Relaxed point defects in Sr3SnO (Pm-3m)

Each is one defect in a periodic cell, named by the atoms that it adds and removes. Nearby atoms may have rearranged, and its site needn't be the most stable one. Unless it was free, the lattice is the bulk crystal's, which may come from another functional.

Sn in place of one Sr atom (O10Sn11Sr29, charge -2), relaxed in r2SCAN+rVV10:
50
Lattice="-5.1216 0 -10.2433 5.1216 -10.2433 0 -10.2433 0 5.1216" pbc="T T T"
Sr -2.294 -10.21 -7.751
O -2.63 -7.7 -7.681
Sr -2.327 -5.183 -7.651
Sr -5.088 -2.736 -7.717
O -7.643 -2.577 -7.698
Sr -5.098 -7.707 -7.646
Sr -2.334 -7.639 -5.168
Sn -10.232 -5.082 -5.185
Sn -5.102 -10.24 -5.14
Sr -7.893 -7.747 -5.11
Sn -5.133 -5.151 -5.129
Sr -12.812 -2.561 -5.141
Sr -7.678 -2.565 -5.136
Sr -2.547 -2.586 -5.132
Sn -5.119 -0.062 -5.082
Sr -7.911 -10.211 -2.619
Sr -2.523 -10.227 -2.585
Sn -10.224 -7.688 -2.577
O -7.611 -7.687 -2.589
Sr -5.13 -7.676 -2.619
O -2.505 -7.69 -2.567
Sr -2.527 -5.137 -2.587
Sr -5.157 -2.672 -2.558
O -12.796 -2.572 -2.576
O -7.707 -2.567 -2.572
O -2.603 -2.584 -2.569
Sr -2.577 -0.029 -2.571
Sr -7.929 -5.175 -2.513
Sr -10.26 -2.4 -2.546
Sr 0.061 -7.642 -2.415
Sn -5.147 -10.205 -0.069
Sr -7.913 -7.636 -0.076
Sr -2.563 -7.693 -0.016
Sn 0.033 -5.18 0.045
Sn -5.115 -5.13 -0.016
Sr -7.693 -2.575 -0.001
Sr -2.546 -2.563 -0.026
Sn -5.114 -0.016 -0.012
Sr 2.798 -7.752 0.052
Sn -10.239 -4.91 0.203
Sr -5.166 -7.752 2.387
O -7.673 -7.693 2.55
O -2.602 -7.699 2.537
Sr -7.662 -5.115 2.547
Sr -10.236 -2.577 2.548
O -7.624 -2.56 2.543
Sr -5.07 -2.463 2.531
Sr -2.59 -5.161 2.559
Sr -7.712 -0.011 2.558
Sn -10.236 -0.234 4.891

Sn in place of one Sr atom (O10Sn11Sr29, charge -4), relaxed in r2SCAN+rVV10:
50
Lattice="-5.1216 0 -10.2433 5.1216 -10.2433 0 -10.2433 0 5.1216" pbc="T T T"
Sr -2.166 -10.173 -7.662
Sr -2.153 -5.191 -7.69
Sr -5.062 -2.858 -7.663
O -7.595 -2.556 -7.702
Sr -5.071 -7.667 -7.59
O -2.627 -7.686 -7.647
Sn -10.248 -4.852 -5.378
Sr -2.202 -7.689 -5.162
Sn -5.107 -10.193 -5.149
Sr -8.032 -7.68 -5.09
Sn -5.124 -5.18 -5.106
Sr -12.784 -2.554 -5.148
Sr -7.677 -2.568 -5.127
Sr -2.568 -2.576 -5.105
Sn -5.109 -0.278 -4.874
Sr -5.158 -7.709 -2.66
Sr -8.075 -10.175 -2.562
Sr -2.454 -10.229 -2.585
Sn -10.242 -7.682 -2.566
O -7.6 -7.681 -2.608
Sr -8.071 -5.195 -2.593
Sr -2.522 -5.15 -2.592
O -12.799 -2.562 -2.566
O -7.758 -2.568 -2.551
Sr -10.291 -2.274 -2.59
Sr -2.626 -0.035 -2.552
O -2.468 -7.69 -2.544
Sr -5.173 -2.763 -2.498
O -2.585 -2.615 -2.527
Sr 0.101 -7.642 -2.305
Sn -5.147 -10.211 -0.057
Sr -8.046 -7.683 -0.124
Sn 0.023 -10.223 0.031
Sr -2.557 -7.694 -0.005
Sn 0.041 -5.162 0.044
Sn -5.13 -5.148 -0.039
Sr -7.734 -2.578 -0.009
Sr -2.499 -2.55 -0.001
Sr 2.935 -7.687 0.109
Sn -10.237 -4.91 0.219
Sr -5.21 -7.728 2.295
O -2.64 -7.677 2.533
Sr -7.605 -5.09 2.54
O -7.646 -2.509 2.517
Sr -5.059 -2.369 2.487
Sr -2.588 -10.216 2.574
O -7.677 -7.684 2.555
Sr -2.662 -5.137 2.582
Sr -10.237 -2.563 2.553
Sn -10.238 -0.219 4.892

Sn in place of one Sr atom (O10Sn11Sr29, charge -1, atomic moments summing to 0.4 μB), loosely relaxed in r2SCAN+rVV10:
50
Lattice="-5.1216 0 -10.2433 5.1216 -10.2433 0 -10.2433 0 5.1216" pbc="T T T"
Sr -2.355 -10.221 -7.729
Sr -5.109 -7.693 -7.658
O -2.627 -7.698 -7.689
Sr -2.356 -5.174 -7.667
Sr -5.105 -2.707 -7.725
O -7.661 -2.576 -7.701
Sr -2.384 -7.672 -5.163
Sn -10.223 -5.085 -5.179
Sn -5.103 -10.241 -5.134
Sr -7.841 -7.721 -5.11
Sn -5.126 -5.14 -5.133
Sr -12.799 -2.557 -5.13
Sr -7.675 -2.568 -5.136
Sr -2.547 -2.572 -5.136
Sn -5.121 -0.059 -5.092
Sr -7.869 -10.218 -2.605
Sr -2.523 -10.232 -2.581
Sn -10.228 -7.691 -2.576
O -7.62 -7.689 -2.58
Sr -5.13 -7.702 -2.618
O -2.52 -7.691 -2.566
O 2.563 -7.699 -2.573
Sr -2.541 -5.143 -2.583
Sr -5.149 -2.655 -2.565
O -12.802 -2.573 -2.573
O -7.699 -2.568 -2.569
O -2.589 -2.587 -2.575
Sr -2.582 -0.03 -2.576
Sr -7.87 -5.164 -2.543
Sr -10.257 -2.43 -2.546
Sr 0.043 -7.643 -2.445
Sr -7.856 -7.667 -0.058
Sn -5.139 -10.224 -0.045
Sr -2.552 -7.69 -0.012
Sr 2.748 -7.719 0.035
Sn 0.026 -5.16 0.017
Sn -5.119 -5.128 -0.009
Sr -7.679 -2.558 -0.003
Sr -2.55 -2.578 -0.023
Sn -5.109 -0.012 -0.019
Sn -10.233 -4.989 0.132
Sr -5.161 -7.744 2.42
O -2.598 -7.7 2.541
Sr -10.241 -2.567 2.546
O -7.647 -2.566 2.55
Sr -5.087 -2.477 2.539
Sr -2.585 -5.158 2.552
Sr -7.645 -5.126 2.55
Sr -7.687 -0.009 2.563
Sn -10.238 -0.152 4.965

Sn in place of one Sr atom (O10Sn11Sr29, charge -3, atomic moments summing to 0.4 μB), loosely relaxed in r2SCAN+rVV10:
50
Lattice="-5.1216 0 -10.2433 5.1216 -10.2433 0 -10.2433 0 5.1216" pbc="T T T"
Sr -2.216 -10.192 -7.701
O -2.622 -7.694 -7.655
Sr -2.22 -5.182 -7.665
Sr -5.078 -2.785 -7.692
O -7.622 -2.562 -7.694
Sr -5.081 -7.684 -7.621
Sn -10.236 -4.948 -5.293
Sr -2.273 -7.661 -5.153
Sn -5.104 -10.203 -5.135
Sr -7.96 -7.713 -5.1
Sn -5.127 -5.166 -5.122
Sr -7.682 -2.559 -5.125
Sr -2.561 -2.572 -5.108
Sr -12.792 -2.549 -5.14
Sn -5.117 -0.178 -4.958
Sr -8.015 -10.192 -2.592
Sr -2.474 -10.23 -2.587
Sn -10.241 -7.685 -2.566
O -7.605 -7.68 -2.599
Sr -5.149 -7.684 -2.628
O -2.485 -7.69 -2.551
Sr -8.013 -5.183 -2.551
Sr -2.525 -5.142 -2.582
O -12.797 -2.565 -2.564
O -7.731 -2.568 -2.556
Sr -10.273 -2.337 -2.571
Sr -2.607 -0.03 -2.558
Sr -5.164 -2.715 -2.523
O -2.593 -2.598 -2.539
Sr 0.08 -7.639 -2.365
Sn -5.15 -10.2 -0.06
Sr -7.991 -7.653 -0.097
Sn 0.015 -10.23 0.014
Sr -2.557 -7.68 -0.006
Sn -5.123 -5.137 -0.03
Sr -7.715 -2.578 -0.001
Sr -2.514 -2.555 -0.005
Sr 2.883 -7.717 0.084
Sn 0.038 -5.174 0.05
Sn -10.243 -4.901 0.217
Sr -5.189 -7.729 2.355
O -2.622 -7.681 2.54
Sr -7.622 -5.098 2.543
O -7.638 -2.529 2.533
Sr -5.068 -2.417 2.512
Sr -2.587 -10.23 2.578
O -7.676 -7.686 2.555
Sr -2.64 -5.143 2.569
Sr -10.238 -2.562 2.555
Sn -10.237 -0.223 4.892

Sr in place of one O atom (O9Sn10Sr31, charge +2, atomic moments summing to 0.9 μB), loosely relaxed in r2SCAN+rVV10:
50
Lattice="-5.1216 0 -10.2433 5.1216 -10.2433 0 -10.2433 0 5.1216" pbc="T T T"
Sr -0.302 -7.804 -7.709
Sr -5.112 -7.658 -7.734
O -2.657 -7.723 -7.678
Sr -2.581 -5.135 -7.703
O -2.573 -2.671 -7.689
O -7.719 -2.56 -7.68
Sr -5.173 -2.634 -7.683
Sr -7.777 -0.043 -7.699
Sr -7.653 -7.659 -5.456
Sr -7.681 -2.485 -5.153
Sn -5.2 -10.164 -5.051
Sr -2.556 -7.687 -5.125
Sn -10.154 -5.195 -5.052
Sn -5.109 -5.097 -5.141
Sr -12.817 -2.583 -5.136
Sr -2.555 -2.638 -5.101
Sn -5.12 -0.023 -5.11
Sr -2.531 -10.232 -2.562
Sr -7.675 -7.684 -2.566
O -2.453 -7.644 -2.573
Sr -7.56 -4.801 -2.598
Sr -10.241 -2.561 -2.568
O -2.521 -2.566 -2.575
O -7.666 -2.453 -2.566
Sr -5.066 -2.491 -2.573
Sr 0.003 -7.702 -2.514
O 2.579 -7.685 -2.458
Sr -4.807 -7.56 -2.543
Sr -2.454 -5.082 -2.542
Sr -12.921 -0.324 -2.529
Sr -2.534 -0.041 -2.511
Sn -5.202 -10.172 -0.074
Sn -10.154 -5.2 -0.08
Sr -2.519 -7.654 -0.001
Sr 2.525 -7.693 -0.007
Sn -5.099 -5.108 0.009
Sn 0.02 -5.109 -0.017
Sr -2.547 -2.564 -0.006
Sr -7.653 -2.542 0.003
Sn -5.125 -0.011 0.008
Sn -0.012 -0.018 -0.018
Sr -7.702 -7.704 0.325
O -2.566 -7.687 2.449
Sr -2.582 -5.087 2.496
Sr -7.668 -0.025 2.516
Sr -5.115 -7.674 2.55
Sr -7.68 -5.107 2.609
O -7.681 -2.566 2.555
Sr -5.14 -2.593 2.573
Sr -10.223 -2.53 2.554

Sr in place of one O atom (O9Sn10Sr31, charge +4), loosely relaxed in r2SCAN+rVV10:
50
Lattice="-5.1216 0 -10.2433 5.1216 -10.2433 0 -10.2433 0 5.1216" pbc="T T T"
Sr -5.138 -7.692 -7.769
O -2.704 -7.724 -7.674
Sr -0.396 -7.722 -7.702
Sr -2.648 -5.155 -7.716
Sr -5.197 -2.655 -7.667
O -2.587 -2.728 -7.666
O -7.734 -2.579 -7.697
Sr -7.806 -0.044 -7.687
Sr -7.657 -7.639 -5.526
Sn 0.062 -10.194 -5.195
Sr -7.717 -2.511 -5.181
Sr -2.585 -7.674 -5.124
Sn -10.15 -5.2 -5.058
Sn -5.194 -5.185 -5.057
Sr -2.535 -2.713 -5.075
Sr -12.812 -2.623 -5.135
Sn -10.164 -10.195 -5.029
Sn -5.215 -10.178 -5.037
Sr -2.496 -10.241 -2.594
Sr -7.711 -7.716 -2.602
O -2.444 -7.661 -2.58
Sr -7.62 -4.741 -2.58
Sr -10.248 -2.597 -2.57
O -2.513 -2.561 -2.56
Sr -5.055 -2.474 -2.586
O -7.66 -2.431 -2.589
Sr -4.759 -7.662 -2.539
Sr -0.002 -7.694 -2.512
O 2.579 -7.693 -2.45
Sr -2.46 -5.098 -2.501
Sr -12.854 -0.422 -2.511
Sr -2.517 -0.039 -2.515
Sn -5.216 -10.198 -0.076
Sn -10.17 -5.199 -0.089
Sn -5.192 -5.185 -0.085
Sr -2.502 -7.737 -0.014
Sr 2.498 -7.703 -0.014
Sn -0.021 -5.104 -0.014
Sr -7.685 -2.501 0.001
Sr -2.548 -2.527 -0.007
Sn -5.114 -0.042 -0.008
Sr -7.707 -7.701 0.361
O -2.588 -7.696 2.416
Sr -2.612 -5.103 2.425
Sr -5.16 -2.608 2.54
Sr -7.662 -0.041 2.524
Sr -5.128 -7.69 2.553
Sr -7.702 -5.109 2.611
Sr -10.21 -2.55 2.564
O -7.684 -2.571 2.557

Sr in place of one O atom (O9Sn10Sr31, charge -2), loosely relaxed in r2SCAN+rVV10:
50
Lattice="-5.1216 0 -10.2433 5.1216 -10.2433 0 -10.2433 0 5.1216" pbc="T T T"
Sn 0.003 -10.239 -10.224
Sr -5.125 -7.691 -7.691
O -2.638 -7.698 -7.685
Sr -0.159 -7.684 -7.663
Sr -2.571 -5.126 -7.687
O -7.672 -2.565 -7.695
Sr -5.122 -2.575 -7.676
O -2.552 -2.633 -7.692
Sr -7.694 -0.017 -7.69
Sr -7.649 -7.656 -5.301
Sn -10.236 -5.085 -5.156
Sn -5.111 -5.093 -5.15
Sn -10.226 -0.025 -5.16
Sr -2.559 -7.689 -5.129
Sn -0.005 -5.094 -5.089
Sr -12.806 -2.565 -5.138
Sr -2.568 -2.595 -5.115
Sr -7.668 -2.528 -5.137
Sn -5.121 -0.028 -5.097
Sr -2.536 -10.238 -2.568
Sr -7.68 -7.681 -2.566
Sr -4.953 -7.683 -2.597
O -2.475 -7.666 -2.572
Sr 0.011 -7.677 -2.559
Sr -7.694 -4.944 -2.601
Sr -10.239 -2.563 -2.565
O -2.564 -2.559 -2.559
Sr -0.001 -2.564 -2.56
O -7.684 -2.486 -2.562
Sr -5.114 -2.55 -2.581
O 2.574 -7.688 -2.479
Sr -2.539 -5.107 -2.55
Sr -12.782 -0.177 -2.534
Sr -2.532 -0.015 -2.541
Sr -2.549 -7.662 -0.021
Sr 2.577 -7.695 0.007
Sn -5.114 -5.125 -0.028
Sn 0.015 -5.109 -0.014
Sr -7.67 -2.557 0.007
Sr -2.547 -2.566 -0.005
Sn -10.235 -0.039 0.022
Sn -5.134 -0.014 0.007
Sr -7.71 -7.711 0.167
O -2.57 -7.681 2.468
Sr -2.576 -5.109 2.531
Sr -7.679 -0.007 2.542
Sr -5.122 -7.679 2.569
Sr -7.669 -5.123 2.578
O -7.679 -2.565 2.556
Sr -5.114 -2.556 2.562

Sr in place of one O atom (O9Sn10Sr31, charge +3, atomic moments summing to 0.4 μB), relaxed in r2SCAN+rVV10:
50
Lattice="-5.1216 0 -10.2433 5.1216 -10.2433 0 -10.2433 0 5.1216" pbc="T T T"
Sr -5.126 -7.666 -7.756
Sr -0.353 -7.771 -7.669
O -2.681 -7.726 -7.672
Sr -2.613 -5.141 -7.7
Sr -5.187 -2.652 -7.67
O -2.58 -2.691 -7.68
O -7.737 -2.576 -7.695
Sr -7.807 -0.047 -7.689
Sr -7.628 -7.624 -5.483
Sr -7.696 -2.499 -5.168
Sr -2.57 -7.684 -5.127
Sn -10.151 -5.215 -5.05
Sn -5.119 -5.119 -5.129
Sr -2.563 -2.675 -5.087
Sr -12.83 -2.603 -5.132
Sn -5.134 -0.023 -5.13
Sn -10.167 -10.189 -5.04
Sn -5.223 -10.164 -5.032
Sr -7.69 -7.699 -2.582
O -2.454 -7.66 -2.584
Sr -4.782 -7.618 -2.585
Sr -7.585 -4.779 -2.641
Sr -10.248 -2.576 -2.573
O -2.513 -2.568 -2.56
O -7.67 -2.459 -2.574
Sr -5.065 -2.491 -2.582
Sr -7.646 -0.006 -2.58
Sr -0.006 -7.723 -2.511
O 2.567 -7.702 -2.455
Sr -2.454 -5.095 -2.537
Sr -12.906 -0.372 -2.479
Sr -2.535 -0.047 -2.504
Sn -5.222 -10.179 -0.086
Sn -10.156 -5.221 -0.099
Sn -5.204 -5.198 -0.093
Sr -2.52 -7.709 -0.015
Sr 2.513 -7.706 -0.005
Sn -0.014 -5.114 -0.025
Sr -2.563 -2.554 -0.005
Sr -7.668 -2.534 -0.003
Sn -5.118 -0.032 0.007
Sr -7.748 -7.75 0.333
O -2.576 -7.69 2.431
Sr -5.127 -7.698 2.548
Sr -2.599 -5.101 2.458
Sr -5.157 -2.614 2.548
Sr -7.662 -0.03 2.524
Sr -7.71 -5.121 2.59
O -7.685 -2.573 2.555
Sr -10.213 -2.537 2.552

Sr in place of one O atom (O9Sn10Sr31, charge +1, atomic moments summing to 1.3 μB), relaxed in r2SCAN+rVV10:
50
Lattice="-5.1216 0 -10.2433 5.1216 -10.2433 0 -10.2433 0 5.1216" pbc="T T T"
Sr -5.121 -7.674 -7.72
O -2.647 -7.706 -7.683
Sr -0.268 -7.716 -7.717
Sr -2.596 -5.124 -7.705
O -2.565 -2.654 -7.682
O -7.697 -2.559 -7.69
Sr -5.154 -2.608 -7.682
Sr -7.745 -0.029 -7.706
Sr -7.675 -7.656 -5.399
Sr -7.683 -2.498 -5.155
Sn -10.224 -10.237 -5.102
Sn -5.168 -10.2 -5.08
Sr -2.556 -7.687 -5.126
Sn -10.216 -5.13 -5.112
Sn -5.127 -5.122 -5.113
Sr -12.81 -2.588 -5.142
Sr -2.556 -2.623 -5.097
Sn -5.104 0 -5.137
Sr -2.514 -10.242 -2.555
Sr -7.677 -7.683 -2.566
O -2.464 -7.661 -2.569
Sr -7.643 -4.84 -2.599
Sr -10.239 -2.562 -2.57
O -2.539 -2.565 -2.562
O -7.67 -2.468 -2.57
Sr -5.082 -2.514 -2.571
Sr 0.009 -7.694 -2.531
O 2.579 -7.689 -2.478
Sr -4.843 -7.65 -2.536
Sr -2.489 -5.094 -2.54
Sr -12.835 -0.282 -2.532
Sr -2.53 -0.034 -2.518
Sn -5.139 -10.237 -0.016
Sr -2.515 -7.676 0.002
Sr 2.526 -7.684 -0.012
Sn -10.188 -5.165 -0.049
Sn -5.131 -5.131 -0.031
Sn 0.007 -5.113 -0.009
Sr -2.553 -2.562 -0.004
Sr -7.661 -2.536 0.011
Sn -5.116 -0.009 0.001
Sr -7.681 -7.71 0.267
O -2.57 -7.679 2.469
Sr -2.585 -5.09 2.509
Sr -7.676 -0.021 2.525
Sr -5.117 -7.678 2.558
Sr -7.672 -5.105 2.593
Sr -10.226 -2.552 2.56
O -7.678 -2.563 2.556
Sr -5.131 -2.57 2.558

Sr in place of one O atom (O9Sn10Sr31, charge -1, atomic moments summing to 0.5 μB), relaxed in r2SCAN+rVV10:
50
Lattice="-5.1216 0 -10.2433 5.1216 -10.2433 0 -10.2433 0 5.1216" pbc="T T T"
Sn -0.006 -10.237 -10.225
Sr -5.132 -7.676 -7.692
O -2.642 -7.698 -7.684
Sr -0.193 -7.708 -7.71
Sr -2.573 -5.123 -7.707
O -7.683 -2.553 -7.691
Sr -5.134 -2.589 -7.683
O -2.555 -2.632 -7.686
Sr -7.714 -0.016 -7.701
Sr -7.696 -7.625 -5.322
Sn -10.243 -5.089 -5.157
Sn -5.137 -10.231 -5.114
Sr -2.556 -7.685 -5.126
Sn -5.109 -5.096 -5.143
Sr -12.801 -2.569 -5.135
Sr -2.556 -2.614 -5.107
Sr -7.678 -2.507 -5.144
Sn -5.122 -0.027 -5.107
Sr -7.678 -7.683 -2.565
O -2.471 -7.668 -2.569
Sr 0.019 -7.682 -2.559
Sr -7.65 -4.921 -2.634
Sr -10.24 -2.563 -2.569
O -2.553 -2.572 -2.561
O -7.681 -2.49 -2.566
Sr -5.102 -2.534 -2.575
Sr -7.66 0 -2.554
Sr -4.919 -7.657 -2.542
O 2.581 -7.694 -2.486
Sr -2.515 -5.109 -2.546
Sr -12.828 -0.202 -2.497
Sr -2.531 -0.032 -2.53
Sr -2.521 -7.667 -0.007
Sr 2.534 -7.686 -0.003
Sn -10.217 -5.135 -0.017
Sn -5.107 -5.13 -0.03
Sn 0.018 -5.119 -0.007
Sr -7.673 -2.556 0.005
Sr -2.548 -2.563 -0.004
Sn -10.232 -0.035 0.026
Sn -5.128 -0.007 0.001
Sr -7.66 -7.741 0.192
O -2.572 -7.675 2.477
Sr -2.578 -5.094 2.516
Sr -7.679 -0.007 2.543
Sr -5.118 -7.68 2.561
Sr -7.675 -5.121 2.578
Sr -10.235 -2.572 2.557
O -7.679 -2.564 2.557
Sr -5.123 -2.55 2.565

Sr in place of one Sn atom (O10Sn9Sr31, charge +4), loosely relaxed in r2SCAN+rVV10:
50
Lattice="-5.1216 0 -10.2433 5.1216 -10.2433 0 -10.2433 0 5.1216" pbc="T T T"
O -2.574 -7.672 -7.691
Sr -5.119 -7.589 -7.685
O -7.699 -2.561 -7.687
O -2.561 -2.565 -7.679
Sr -2.559 -5.123 -7.624
Sr -0.007 -7.523 -7.517
Sr -5.14 -2.707 -7.521
Sr -7.892 -0.002 -7.522
Sn -5.173 -0.001 -5.246
Sr -2.622 -7.654 -5.107
Sr -7.507 -7.552 -5.11
Sn -10.228 -5.256 -5.114
Sn -5.116 -5.127 -5.101
Sr -12.631 -2.761 -5.111
Sr -7.732 -2.617 -5.105
Sr -2.569 -2.614 -5.124
Sn -10.363 -0.04 -5.087
Sr 2.399 -10.234 -2.754
Sr -0.021 -7.63 -2.651
O -7.677 -7.7 -2.555
O -2.563 -7.684 -2.574
Sr -2.602 -5.125 -2.584
O -7.676 -2.563 -2.567
Sr -5.136 -2.585 -2.625
O -2.559 -2.546 -2.583
Sr -7.684 -0.002 -2.56
Sr -5.106 -7.666 -2.506
Sr -7.645 -5.124 -2.545
Sr -10.218 -2.618 -2.483
Sr -12.638 -0.015 -2.38
Sn 0.119 -10.213 -0.049
Sr -7.672 -7.63 -0.013
Sr -2.514 -7.637 -0.036
Sr 2.387 -7.485 -0.027
Sn -10.239 -5.13 -0.014
Sn -5.127 -5.113 -0.033
Sn -0.015 -4.988 -0.018
Sr -2.736 -2.699 -0.03
Sr -7.621 -2.591 -0.03
Sn -10.189 -0.002 0.108
Sr -5.097 -7.542 2.385
Sr -10.236 -2.719 2.386
Sr -7.476 -0.007 2.389
O -7.68 -7.681 2.54
O -2.54 -7.686 2.547
Sr -7.685 -5.127 2.485
Sr -2.558 -5.125 2.553
Sr -5.12 -2.659 2.552
O -7.662 -2.574 2.55
Sr -10.239 -0.004 5.106

Sr in place of one Sn atom (O10Sn9Sr31, charge -2), loosely relaxed in r2SCAN+rVV10:
50
Lattice="-5.1216 0 -10.2433 5.1216 -10.2433 0 -10.2433 0 5.1216" pbc="T T T"
Sr -5.133 -7.667 -7.696
Sr -2.668 -10.234 -7.569
O -2.615 -7.625 -7.616
Sr -0.018 -7.578 -7.576
Sr -2.58 -5.114 -7.63
O -7.72 -2.589 -7.648
O -2.543 -2.599 -7.647
Sr -5.137 -2.671 -7.534
Sn -5.143 -10.225 -5.088
Sr -2.609 -7.698 -5.098
Sr -7.619 -7.6 -5.13
Sn -10.224 -5.081 -5.128
Sn -5.143 -5.122 -5.096
Sn -0.009 -5.122 -5.123
Sr -12.75 -2.702 -5.125
Sr -7.755 -2.556 -5.099
Sr -2.56 -2.545 -5.106
Sn -5.13 -0.009 -5.087
Sr 0.002 -2.667 -2.665
Sr 2.467 -10.233 -2.623
O -2.571 -7.684 -2.568
Sr -0.006 -7.673 -2.58
Sr -7.676 -5.111 -2.556
Sr -2.594 -5.133 -2.559
O -7.688 -2.558 -2.556
O -2.582 -2.591 -2.572
Sr -5.132 -2.537 -2.58
Sr -7.694 0.001 -2.563
Sr -5.128 -7.701 -2.54
O -7.679 -7.649 -2.55
Sr -10.252 -2.568 -2.537
Sr -12.745 -0.012 -2.495
Sn -5.151 -10.24 -0.046
Sr -7.704 -7.692 -0.018
Sr -2.511 -7.678 -0.025
Sr 2.475 -7.544 0.001
Sn -0.052 -5.15 0.009
Sn -5.125 -5.129 -0.025
Sr -2.663 -2.647 0.005
Sr -7.659 -2.542 -0.026
Sn -5.12 -0.022 -0.017
Sr -0.009 -0.003 0.002
Sr -5.126 -7.573 2.417
Sr -7.599 -0.009 2.443
O -2.543 -7.655 2.523
O -7.715 -7.645 2.525
Sr -7.684 -5.129 2.508
O -7.648 -2.621 2.491
Sr -2.572 -5.124 2.561
Sr -5.131 -2.575 2.57

Sr in place of one Sn atom (O10Sn9Sr31, charge +3, atomic moments summing to 0.2 μB), loosely relaxed in r2SCAN+rVV10:
50
Lattice="-5.1216 0 -10.2433 5.1216 -10.2433 0 -10.2433 0 5.1216" pbc="T T T"
O -2.565 -7.677 -7.687
Sr -5.117 -7.599 -7.694
O -7.701 -2.567 -7.688
O -2.568 -2.561 -7.686
Sr -2.557 -5.123 -7.64
Sr -5.144 -2.709 -7.557
Sr -7.866 -0.008 -7.549
Sn -5.164 -0.002 -5.234
Sr -2.61 -7.67 -5.113
Sr -7.525 -7.531 -5.098
Sn -10.244 -5.161 -5.117
Sn -5.111 -5.12 -5.113
Sr -12.675 -2.736 -5.118
Sr -7.735 -2.612 -5.108
Sr -2.568 -2.614 -5.137
Sn -10.318 -0.01 -5.096
Sr -0.013 -2.725 -2.704
Sr -2.705 -0.012 -2.721
O -2.557 -7.689 -2.574
Sr -0.013 -7.635 -2.629
Sr -2.601 -5.137 -2.592
O -7.684 -2.559 -2.563
Sr -5.142 -2.594 -2.626
O -2.585 -2.579 -2.606
Sr -7.683 -0.002 -2.575
O -7.654 -7.669 -2.531
Sr -5.1 -7.656 -2.507
Sr -7.642 -5.112 -2.541
Sr -10.229 -2.614 -2.506
Sr -7.537 -10.238 -2.415
Sr -10.231 -7.524 -2.434
Sn 0.079 -10.238 -0.039
Sr -7.672 -7.633 0
Sr -2.512 -7.628 -0.029
Sr 2.433 -7.512 -0.018
Sn -10.238 -5.129 -0.012
Sn -5.128 -5.125 -0.023
Sn 0 -5.085 -0.013
Sr -2.713 -2.714 -0.04
Sr -7.632 -2.583 -0.022
Sr -0.003 -0.006 0.002
Sn -5.077 -10.241 0.099
Sr -5.095 -7.534 2.42
Sr -7.496 0.001 2.413
O -7.674 -7.687 2.549
Sr -7.684 -5.127 2.502
Sr -2.559 -5.125 2.547
O -2.54 -7.681 2.551
O -7.675 -2.57 2.55
Sr -5.124 -2.65 2.556

Sr in place of one Sn atom (O10Sn9Sr31, charge +1, atomic moments summing to 0.2 μB), relaxed in r2SCAN+rVV10:
50
Lattice="-5.1216 0 -10.2433 5.1216 -10.2433 0 -10.2433 0 5.1216" pbc="T T T"
Sr -5.131 -7.611 -7.695
O -7.697 -2.542 -7.684
Sr -2.68 -10.211 -7.569
O -2.611 -7.633 -7.628
Sr -0.039 -7.569 -7.55
Sr -2.563 -5.12 -7.625
Sr -5.12 -2.675 -7.553
O -2.522 -2.612 -7.633
Sn -5.142 -0.012 -5.151
Sr -2.625 -7.693 -5.089
Sr -7.61 -7.585 -5.138
Sn -10.233 -5.13 -5.122
Sn -5.146 -5.136 -5.112
Sn 0.001 -5.129 -5.112
Sr -12.711 -2.683 -5.082
Sr -7.74 -2.558 -5.107
Sr -2.575 -2.595 -5.122
Sn -10.286 -0.005 -5.097
Sr -0.049 -2.709 -2.685
Sr -2.67 -0.02 -2.683
O -7.702 -7.682 -2.553
O -2.575 -7.693 -2.56
Sr -0.009 -7.664 -2.6
Sr -2.632 -5.152 -2.584
O -7.693 -2.567 -2.553
Sr -5.156 -2.569 -2.614
O -2.626 -2.624 -2.616
Sr -7.687 -0.006 -2.57
Sr -5.14 -7.706 -2.532
Sr -7.667 -5.122 -2.547
Sr -10.232 -2.601 -2.497
Sr -12.712 -0.028 -2.457
Sn 0.058 -10.236 -0.018
Sr -7.697 -7.667 -0.001
Sr -2.518 -7.639 -0.025
Sr 2.486 -7.546 0.014
Sn -5.141 -5.112 -0.018
Sn -0.019 -5.08 -0.014
Sr -2.699 -2.671 -0.038
Sr -7.646 -2.551 -0.003
Sr 0 -0.05 -0.018
Sn -10.238 -0.002 0.033
Sr -5.105 -7.557 2.416
Sr -2.464 -10.207 2.471
O -2.53 -7.633 2.513
Sr -7.693 -5.112 2.535
Sr -2.567 -5.097 2.544
O -7.692 -7.666 2.552
Sr -5.138 -2.574 2.571
O -7.709 -2.548 2.568

Sr in place of one Sn atom (O10Sn9Sr31, charge -1, atomic moments summing to 0.2 μB), relaxed in r2SCAN+rVV10:
50
Lattice="-5.1216 0 -10.2433 5.1216 -10.2433 0 -10.2433 0 5.1216" pbc="T T T"
Sr -5.117 -7.649 -7.708
Sr -7.698 -5.135 -7.662
O -2.589 -7.646 -7.645
Sr -0.003 -7.579 -7.581
Sr -2.574 -5.123 -7.636
Sr -5.146 -2.654 -7.598
O -7.751 -2.611 -7.629
O -2.525 -2.612 -7.636
Sr -7.778 -0.011 -7.599
Sn -5.125 -10.241 -5.102
Sr -2.613 -7.706 -5.113
Sr -7.606 -7.63 -5.126
Sn -10.235 -5.124 -5.118
Sn -5.132 -5.12 -5.108
Sn -0.014 -5.109 -5.116
Sr -12.732 -2.663 -5.096
Sr -7.741 -2.559 -5.1
Sr -2.568 -2.554 -5.113
Sn -5.14 -0.001 -5.127
Sr 2.416 -10.212 -2.651
Sr -2.572 -10.238 -2.56
O -2.579 -7.672 -2.57
Sr -0.029 -7.636 -2.609
O 2.491 -7.621 -2.62
Sr -7.655 -5.113 -2.559
Sr -2.599 -5.118 -2.574
O -2.576 -2.561 -2.559
Sr -5.137 -2.537 -2.587
Sr -5.125 -7.7 -2.535
O -7.669 -7.649 -2.539
Sr -10.238 -2.587 -2.509
O -7.682 -2.56 -2.549
Sr -12.734 -0.016 -2.499
Sr -7.688 -7.672 -0.013
Sr -2.519 -7.665 -0.019
Sr 2.495 -7.569 -0.026
Sn -5.137 -5.134 -0.009
Sn -0.03 -5.121 -0.004
Sr -2.707 -2.669 0.023
Sr -7.647 -2.54 -0.007
Sn -10.254 -0.001 -0.005
Sn -5.122 -0.006 -0.022
Sr -0.069 -0.027 -0.025
Sr -5.125 -7.628 2.449
Sr -2.455 -10.234 2.476
O -2.521 -7.654 2.517
Sr -7.686 -5.12 2.516
Sr -10.241 -2.65 2.471
O -7.667 -2.595 2.526
Sr -5.142 -2.597 2.601
